Relaxed crystal structures

CuTaS3 (Pnma), relaxed in r2SCAN+D4:
{"group": "Pnma", "cell": {"a": 9.608, "b": 3.454, "c": 12.355}, "sites": [["Ta", "4c", 0.0945, 0.25, 0.1457], ["Cu", "4c", 0.0494, 0.25, 0.7116], ["S", "4c", 0.0802, 0.25, 0.8952], ["S", "4c", 0.2347, 0.25, 0.602], ["S", "4c", 0.0973, 0.25, 0.3281]]}

CuTaS3 (Pnma), relaxed in r2SCAN+D4:
{"group": "Pnma", "cell": {"a": 9.493, "b": 3.499, "c": 11.771}, "sites": [["Ta", "4c", 0.1067, 0.25, 0.132], ["Cu", "4c", 0.2729, 0.25, 0.7875], ["S", "4c", 0.0812, 0.25, 0.9019], ["S", "4c", 0.2217, 0.25, 0.5994], ["S", "4c", 0.0812, 0.25, 0.3252]]}

TiGeSe3 (Pnma), relaxed in r2SCAN+D4:
{"group": "Pnma", "cell": {"a": 9.441, "b": 3.621, "c": 14.044}, "sites": [["Ti", "4c", 0.1507, 0.25, 0.0471], ["Ge", "4c", 0.0765, 0.25, 0.6562], ["Se", "4c", 0.0174, 0.25, 0.8906], ["Se", "4c", 0.1782, 0.25, 0.4877], ["Se", "4c", 0.2605, 0.25, 0.2144]]}

TiGeTe3 (Pnma), relaxed in r2SCAN+D4:
{"group": "Pnma", "cell": {"a": 10.093, "b": 3.914, "c": 14.964}, "sites": [["Ti", "4c", 0.1512, 0.25, 0.0411], ["Ge", "4c", 0.0686, 0.25, 0.6397], ["Te", "4c", 0.0106, 0.25, 0.8847], ["Te", "4c", 0.1785, 0.25, 0.4726], ["Te", "4c", 0.2742, 0.25, 0.2081]]}

TiGeTe2Se (Pnma), relaxed in r2SCAN+D4:
{"group": "Pnma", "cell": {"a": 9.783, "b": 3.813, "c": 14.743}, "sites": [["Ti", "4c", 0.1369, 0.25, 0.047], ["Ge", "4c", 0.084, 0.25, 0.6625], ["Se", "4c", 0.0168, 0.25, 0.8964], ["Te", "4c", 0.175, 0.25, 0.4866], ["Te", "4c", 0.2445, 0.25, 0.2241]]}

CuTaTe3 (Pnma), relaxed in r2SCAN+D4:
{"group": "Pnma", "cell": {"a": 10.655, "b": 3.837, "c": 12.933}, "sites": [["Ta", "4c", 0.111, 0.25, 0.1324], ["Cu", "4c", 0.2822, 0.25, 0.7802], ["Te", "4c", 0.0854, 0.25, 0.9018], ["Te", "4c", 0.2081, 0.25, 0.5962], ["Te", "4c", 0.0741, 0.25, 0.3346]]}

CuTaTe2Se (Pnma), relaxed in r2SCAN+D4:
{"group": "Pnma", "cell": {"a": 10.311, "b": 3.758, "c": 12.657}, "sites": [["Ta", "4c", 0.0979, 0.25, 0.1287], ["Cu", "4c", 0.2751, 0.25, 0.7831], ["Se", "4c", 0.0814, 0.25, 0.9016], ["Te", "4c", 0.2115, 0.25, 0.5923], ["Te", "4c", 0.0712, 0.25, 0.3358]]}

CuVSe3 (Pnma), relaxed in r2SCAN+D4:
{"group": "Pnma", "cell": {"a": 9.774, "b": 3.465, "c": 11.883}, "sites": [["V", "4c", 0.1126, 0.25, 0.1274], ["Cu", "4c", 0.2688, 0.25, 0.7817], ["Se", "4c", 0.0779, 0.25, 0.9049], ["Se", "4c", 0.2163, 0.25, 0.5906], ["Se", "4c", 0.0736, 0.25, 0.3198]]}

TiGeTeSe2 (Pnma), relaxed in r2SCAN+D4:
{"group": "Pnma", "cell": {"a": 9.387, "b": 3.727, "c": 14.693}, "sites": [["Ti", "4c", 0.1474, 0.25, 0.0442], ["Ge", "4c", 0.0692, 0.25, 0.6511], ["Se", "4c", 0.0188, 0.25, 0.8957], ["Se", "4c", 0.1793, 0.25, 0.4933], ["Te", "4c", 0.2566, 0.25, 0.2224]]}
